Relaxed point defects in Mg2Nb2O7 (C2/m)

Each is one defect in a periodic cell, named by the atoms that it adds and removes. Nearby atoms may have rearranged, and its site needn't be the most stable one. Unless it was free, the lattice is the bulk crystal's, which may come from another functional.

N in place of one O atom (Mg12NNb12O41, atomic moments summing to 0.7 μB), loosely relaxed in r2SCAN:
66
Lattice="-1.121 8.7254 5.1533 -1.121 -8.7254 5.1533 9.8938 4.3627 0.0331" pbc="T T T"
O 4.592 2.798 0.83
O 1.189 1.458 1.094
O 3.495 0.067 1.385
O 6.669 4.354 1.45
Nb 1.268 -0.124 2.065
Nb 4.547 4.188 2.083
O -0.548 -0.389 2.517
O 2.737 4.048 2.646
O 6.027 -0.668 2.752
Nb 0.921 -4.242 3.115
Nb 4.315 0.207 3.134
Nb 0.928 4.38 3.163
Nb 7.59 4.474 3.181
O 4.806 1.925 3.571
O 7.922 6.189 3.689
O 8.664 8.882 3.737
O 1.344 -2.608 3.795
O 8.713 0.234 3.781
N 2.239 0.312 3.795
O 5.466 4.614 3.813
O 1.061 6.042 3.938
O 0.869 -5.657 4.345
O 0.815 2.992 4.408
O 4.142 7.424 4.449
O 4.043 -1.159 4.47
O 7.55 3.156 4.52
Mg -1.005 6.047 5.082
Mg 1.958 -7.043 5.247
Mg -1.052 -5.927 5.16
Mg 5.57 2.848 5.183
Mg 2.224 7.163 5.204
Mg 8.732 7.195 5.203
Mg 5.477 11.532 5.211
Mg 5.168 -2.675 5.287
Mg 2.174 -1.597 5.293
Mg 8.542 1.643 5.33
Mg 5.241 6.012 5.333
Mg 1.9 1.672 5.415
O 6.797 -1.668 5.97
O 3.558 2.693 6.005
O 6.8 7.101 6.016
O 0.239 -1.706 6.106
O 0.349 7.105 6.119
O 6.568 1.34 6.162
O -0.123 1.374 6.231
O 3.283 5.704 6.186
O 3.309 -2.961 6.26
O 6.228 10.075 6.342
O -1.101 4.466 6.51
O -1.053 -4.41 6.558
O 2.176 0.004 6.624
O 5.549 4.338 6.627
Nb 0.009 -0.189 7.209
Nb 6.65 -0.219 7.158
Nb 3.375 4.155 7.183
Nb 6.613 8.549 7.225
O 1.541 3.916 7.575
O 4.834 -0.428 7.652
O 8.121 3.766 7.715
Nb 3.107 0.075 8.334
Nb 6.405 4.373 8.396
O 0.922 0.16 8.936
O 3.422 1.78 8.906
O 4.275 4.557 8.947
O 6.907 6.021 8.952
O 6.356 2.987 9.686

N in place of one O atom (Mg12NNb12O41, charge +2, atomic moments summing to 0.7 μB), loosely relaxed in r2SCAN:
66
Lattice="-1.121 8.7254 5.1533 -1.121 -8.7254 5.1533 9.8938 4.3627 0.0331" pbc="T T T"
O 1.099 1.615 1.003
O 4.08 2.862 1.24
O 6.67 4.119 1.253
O 0.334 -1.308 1.396
O 3.152 -0.149 1.372
Nb 1.211 0.131 2.065
Nb 4.474 4.394 2.114
O 5.938 -0.413 2.239
Nb 7.526 4.054 2.95
O 2.849 4.833 3.008
Nb 4.251 -0.052 3.089
N -0.63 0.714 3.063
Nb 0.867 -4.431 3.163
Nb 0.957 4.574 3.259
O 8.618 -0.139 3.712
O 7.863 2.506 3.747
O 2.112 0.082 3.835
O 5.714 4.451 3.795
O 8.689 8.766 3.79
O 4.555 1.531 3.945
O 8.436 5.738 3.87
O 4.334 7.239 4.131
O 7.37 -2.824 4.167
O 4.22 -1.5 4.21
O 1.032 3.002 4.199
O 0.953 -2.953 4.282
O 0.746 6.074 4.396
Mg 2.374 7.089 5.012
Mg 2.118 -7.137 5.122
Mg 5.455 -2.774 5.127
Mg -1.015 -2.825 5.155
Mg 2.198 -1.619 5.183
Mg 8.616 -1.616 5.178
Mg 2.061 1.605 5.233
Mg -0.95 2.869 5.185
Mg 8.659 10.369 5.236
Mg 5.379 2.678 5.307
Mg 5.335 5.966 5.289
O 6.918 7.023 5.925
O 3.476 -2.893 6.145
O 6.88 1.614 6.068
O 3.471 2.711 6.131
O 3.439 5.854 6.125
O 6.602 10.083 6.071
O 0.105 -1.529 6.215
O 0.205 1.568 6.163
O 6.676 -1.515 6.256
O 5.553 4.33 6.531
O -1.057 4.385 6.526
O -0.951 -4.327 6.611
O 2.299 -0.024 6.581
Nb 3.331 4.293 7.133
Nb 6.684 8.534 7.052
Nb 0.115 0.027 7.197
Nb 6.764 0.097 7.165
O 1.523 4.337 7.584
O -1.69 0.102 7.767
O 4.96 0.3 7.752
Nb 3.161 0.092 8.314
Nb 6.388 4.366 8.284
O 0.997 -0.036 8.931
O 4.183 4.335 8.862
O -0.211 2.67 9.159
O 6.332 2.768 9.216
O 2.966 1.624 9.374
Mg 4.467 2.669 10.117

N in place of one O atom (Mg12NNb12O41, charge +1), loosely relaxed in r2SCAN:
66
Lattice="-1.121 8.7254 5.1533 -1.121 -8.7254 5.1533 9.8938 4.3627 0.0331" pbc="T T T"
O 4.544 2.972 0.902
O 1.167 1.515 1.107
O 3.614 0.193 1.197
O 6.893 1.176 1.367
O 6.853 4.28 1.442
Nb 4.7 4.465 1.984
Nb 1.333 -0.027 2.06
O 2.877 4.706 2.428
O -0.406 -0.342 2.707
Nb 4.41 0.386 2.92
Nb 0.846 -4.341 3.096
O 5.935 -0.854 3.112
Nb 1.084 4.442 3.096
Nb 7.668 4.455 3.23
O 4.908 1.976 3.614
O 8.616 0.084 3.847
N 2.481 0.314 3.753
O 5.537 4.647 3.771
O 7.898 6.169 3.793
O 8.821 8.764 3.827
O 1.156 -2.818 4.034
O 0.978 6.035 4.037
O 3.328 -0.869 4.073
O 0.796 -5.874 4.161
O 7.639 -2.965 4.172
O 1.221 2.96 4.155
O 4.119 7.291 4.293
O 7.59 3.121 4.537
Mg -0.864 6.003 5.082
Mg -1.099 -5.979 5.179
Mg 5.682 -2.857 5.182
Mg 5.641 2.83 5.238
Mg 2.219 7.157 5.162
Mg 5.392 11.41 5.247
Mg 8.618 1.608 5.313
Mg 5.222 5.955 5.31
Mg 8.633 7.213 5.269
Mg 2.106 -1.789 5.423
Mg 1.995 1.643 5.363
O 3.759 -2.751 6.022
O 6.816 -1.566 6.116
O 0 1.49 6.138
O 3.581 2.631 6.101
O 0.187 -1.677 6.187
O 3.317 5.724 6.177
O 6.702 7.021 6.16
O 0.377 7.163 6.176
O 6.696 1.456 6.307
O -1.279 4.502 6.543
O -0.984 -4.399 6.552
O 2.211 -0.056 6.575
O 5.532 4.306 6.648
Nb 0.024 -0.084 7.16
Nb 3.34 4.158 7.167
Nb 6.751 -0.123 7.275
Nb 6.451 8.447 7.36
O 1.474 4.006 7.499
O 4.933 -0.154 7.846
O 8.137 4.008 7.779
Nb 3.106 0.026 8.303
Nb 6.358 4.172 8.423
O 0.896 0.082 8.867
O 4.199 4.35 8.943
O 3.047 1.687 9.111
O 6.279 2.693 9.611
Mg 1.109 1.734 10.148

N in place of one O atom (Mg12NNb12O41, charge +3), loosely relaxed in r2SCAN:
66
Lattice="-1.121 8.7254 5.1533 -1.121 -8.7254 5.1533 9.8938 4.3627 0.0331" pbc="T T T"
O 1.077 1.583 0.843
O 4.768 2.711 1.14
O 7.797 1.673 1.208
O 3.382 0.048 1.365
O 6.833 4.375 1.426
Nb 1.293 0.129 1.894
Nb 4.56 4.278 2.092
Nb 4.578 -0.845 2.626
O 2.729 4.169 2.58
O 6.22 -0.067 2.917
O -0.291 -0.013 2.938
Nb 1.104 -4.254 3.135
Nb 0.912 4.363 3.116
Nb 7.697 4.351 3.15
O 1.546 -2.594 3.75
O 8.944 0.087 3.847
N 2.445 0.892 3.794
O 3.682 0.856 3.796
O 5.413 4.348 3.806
O 8.605 8.801 3.807
O 0.914 5.96 4.031
O 7.418 -2.791 4.097
O 7.527 5.941 4.092
O 4.103 -1.533 4.238
O 7.486 2.839 4.212
O 0.761 2.901 4.238
O 1.425 -5.578 4.336
O 4.06 7.092 4.274
Mg 5.668 6.052 4.995
Mg 2.402 -7.066 5.119
Mg 2.052 7.161 5.073
Mg 8.782 10.409 5.104
Mg 8.549 -1.517 5.204
Mg 5.604 2.913 5.237
Mg 8.716 7.18 5.171
Mg 5.473 11.465 5.193
Mg 5.417 -2.754 5.321
Mg 8.58 1.624 5.313
Mg 2.205 -1.728 5.38
Mg 1.833 1.978 5.633
O 3.645 2.843 5.931
O 0.1 7.326 6.02
O 0.201 -1.66 6.058
O 6.678 7.343 6.104
O 6.721 -1.525 6.179
O 3.52 -2.845 6.308
O -0.064 1.513 6.27
O 6.618 1.59 6.277
O 2.194 0.028 6.547
O -1.019 4.443 6.523
O 5.49 4.564 6.534
O -1.115 -4.339 6.555
O 3.267 6.242 6.639
Nb 0.04 -0.116 7.137
O 1.563 3.936 7.149
Nb 3.399 4.317 7.1
Nb 6.621 0.002 7.237
Nb 6.888 8.814 7.206
O 8.124 4.12 7.707
O 4.827 -0.255 7.775
Nb 3.043 -0.106 8.336
Nb 6.351 4.362 8.308
O 0.888 0.025 8.891
O 4.081 4.293 8.869
O 3.136 1.468 9.288
O 6.247 2.832 9.35

One O vacancy (Mg12Nb12O41, charge +2), loosely relaxed in r2SCAN:
65
Lattice="-1.121 8.7254 5.1533 -1.121 -8.7254 5.1533 9.8938 4.3627 0.0331" pbc="T T T"
O 4.453 2.832 1.094
O 6.779 4.321 1.303
O 0.811 -1.771 1.439
O 2.915 0.266 1.43
O -0.394 0.925 1.873
Nb 4.633 4.336 2.111
Nb 1.132 -0.185 2.168
O 5.887 0.001 2.396
O 2.869 4.526 2.868
Nb 7.855 4.597 2.899
Nb 4.15 -0.035 3.095
Nb 0.977 4.436 3.18
Nb 0.858 -4.628 3.322
O 8.597 3.156 3.711
O 8.686 8.782 3.741
O 8.566 0.004 3.82
O 5.74 4.183 3.756
O 1.842 -0.18 3.912
O 4.138 -1.528 4.149
O 0.931 2.828 4.088
O 7.645 6.025 4.064
O 7.41 -2.798 4.165
O 4.111 1.436 4.181
O 4.35 7.054 4.194
O 1.018 -3.082 4.294
O 0.819 5.964 4.262
O 0.622 -6.142 4.491
Mg 2.383 6.962 4.914
Mg 5.8 5.881 5.031
Mg -0.994 -2.685 5.052
Mg 5.426 -2.731 5.147
Mg -0.993 2.765 5.146
Mg 5.59 11.457 5.082
Mg 8.524 -1.56 5.223
Mg 2.109 1.587 5.223
Mg 5.223 2.783 5.248
Mg 8.674 10.272 5.18
Mg 2.183 -1.726 5.276
O 6.848 1.722 5.945
O 3.319 2.961 6.048
O 6.607 -1.358 6.134
O 6.743 10.116 6.055
O 0.207 1.488 6.172
O 3.546 -2.817 6.282
O 0.22 -1.639 6.287
O 6.753 7.034 6.295
O 5.389 4.469 6.525
O 2.92 6.065 6.537
O -0.978 -4.36 6.557
O 2.341 -0.037 6.622
O -1.026 4.212 6.66
Nb 6.773 0.209 7.093
Nb 0.125 -0.048 7.211
Nb 3.228 4.396 7.244
Nb 6.68 8.643 7.169
O 4.978 0.269 7.728
O 8.18 4.409 7.699
O 1.555 3.815 8.027
Nb 6.352 4.427 8.246
Nb 3.226 -0.061 8.336
O 4.195 4.366 8.923
O 1.029 -0.07 8.96
O 6.379 2.849 9.223
O 3.119 1.479 9.374
Mg 1.22 1.631 10.181

One O vacancy (Mg12Nb12O41), loosely relaxed in r2SCAN:
65
Lattice="-1.121 8.7254 5.1533 -1.121 -8.7254 5.1533 9.8938 4.3627 0.0331" pbc="T T T"
O 4.612 2.854 1.081
O 3.208 0.135 1.4
O 6.858 4.357 1.371
O 9.506 5.663 1.735
Nb 1.051 0.173 2.083
Nb 4.656 4.372 2.143
O 5.979 -0.216 2.448
O 2.779 4.448 2.668
Nb 8.139 4.401 2.873
Nb 4.181 -0.07 3.117
Nb 0.947 4.413 3.157
Nb 0.893 -4.648 3.359
O 8.1 2.764 3.692
O 8.633 -0.103 3.835
O 1.99 0.059 3.825
O 8.593 8.714 3.768
O 5.481 4.227 3.852
O 4.071 -1.624 4.115
O 0.909 2.843 4.148
O 4.654 7.063 4.141
O 7.393 -2.818 4.17
O 4.355 1.418 4.153
O 7.839 5.709 4.174
O 0.731 5.963 4.159
O 1.079 -3.08 4.283
O 0.705 -6.159 4.556
Mg 5.945 5.822 5.016
Mg -1.095 -2.751 5.085
Mg 5.407 -2.738 5.189
Mg 2.224 -1.665 5.199
Mg -1.026 2.751 5.169
Mg 5.269 2.784 5.247
Mg 8.656 10.315 5.194
Mg 5.501 11.462 5.179
Mg 8.502 -1.622 5.303
Mg 2.055 1.566 5.259
Mg 1.751 7.195 5.314
O 6.511 -1.247 6.043
O 6.858 1.792 6.077
O 3.346 2.878 6.058
O -0.193 7.416 6.128
O 6.75 10.142 6.113
O 0.125 -1.586 6.17
O 6.932 7.078 6.205
O 3.57 -2.762 6.33
O 0.19 1.527 6.274
O 2.805 5.931 6.391
O -1.039 -4.356 6.56
O 2.275 -0.09 6.608
O 5.397 4.484 6.561
O -0.942 4.326 6.685
Nb 6.681 0.231 7.129
Nb 0.115 -0.073 7.218
Nb 3.233 4.354 7.209
Nb 6.716 8.637 7.187
O 4.867 0.384 7.609
O 8.179 4.378 7.781
O 1.583 3.759 8.024
Nb 6.331 4.385 8.288
Nb 3.184 -0.125 8.364
O 4.168 4.361 8.931
O 1.034 -0.15 8.969
O 6.301 2.79 9.226
O 3.137 1.402 9.437
Mg 1.299 1.598 10.27

One O vacancy (Mg12Nb12O41, charge +1, atomic moments summing to 0.8 μB), loosely relaxed in r2SCAN:
65
Lattice="-1.121 8.7254 5.1533 -1.121 -8.7254 5.1533 9.8938 4.3627 0.0331" pbc="T T T"
O 4.559 2.828 1.035
O 6.783 4.337 1.34
O 3.162 0.106 1.36
Nb 1.166 -0.055 2.041
Nb 4.641 4.331 2.092
O 9.413 5.314 2.055
O 5.935 -0.028 2.45
O 2.845 4.429 2.752
Nb 7.828 4.571 2.971
Nb 4.163 -0.016 3.124
Nb 0.984 4.466 3.176
Nb 0.867 -4.611 3.325
O 1.995 -0.034 3.821
O 8.598 -0.015 3.838
O 8.374 3.053 3.802
O 5.659 4.237 3.78
O 8.685 8.787 3.757
O 4.2 1.523 4.117
O 7.606 6.01 4.135
O 1.052 -3.027 4.226
O 7.454 -2.844 4.204
O 4.163 -1.53 4.176
O 0.941 2.908 4.175
O 0.865 6.027 4.17
O 4.277 7.091 4.268
O 0.652 -6.104 4.527
Mg -1.018 -2.724 5.081
Mg -0.991 2.779 5.143
Mg 5.748 5.912 5.061
Mg 2.238 7.132 5.106
Mg 5.53 11.457 5.126
Mg 5.446 -2.735 5.165
Mg 2.226 -1.673 5.204
Mg 2.114 1.577 5.19
Mg 5.245 2.797 5.248
Mg 8.641 10.298 5.154
Mg 8.564 -1.594 5.26
O 6.81 1.712 5.999
O 6.621 -1.354 6.112
O 0.18 1.451 6.129
O 3.364 2.845 6.117
O 6.74 10.132 6.066
O 3.533 -2.803 6.296
O 0.226 -1.668 6.252
O 6.749 7.042 6.327
O -0.256 7.137 6.305
O 5.382 4.465 6.54
O 2.883 5.926 6.484
O -1 -4.355 6.559
O 2.324 -0.059 6.592
O -1.008 4.239 6.661
Nb 6.752 0.187 7.114
Nb 0.114 -0.076 7.175
Nb 6.689 8.658 7.19
Nb 3.229 4.318 7.262
O 8.166 4.365 7.673
O 4.962 0.14 7.753
O 1.55 3.749 8.036
Nb 3.181 -0.089 8.335
Nb 6.35 4.401 8.253
O 0.999 -0.025 8.921
O 4.191 4.377 8.95
O 6.324 2.796 9.175
O 3.125 1.478 9.326
Mg 1.233 1.62 10.195
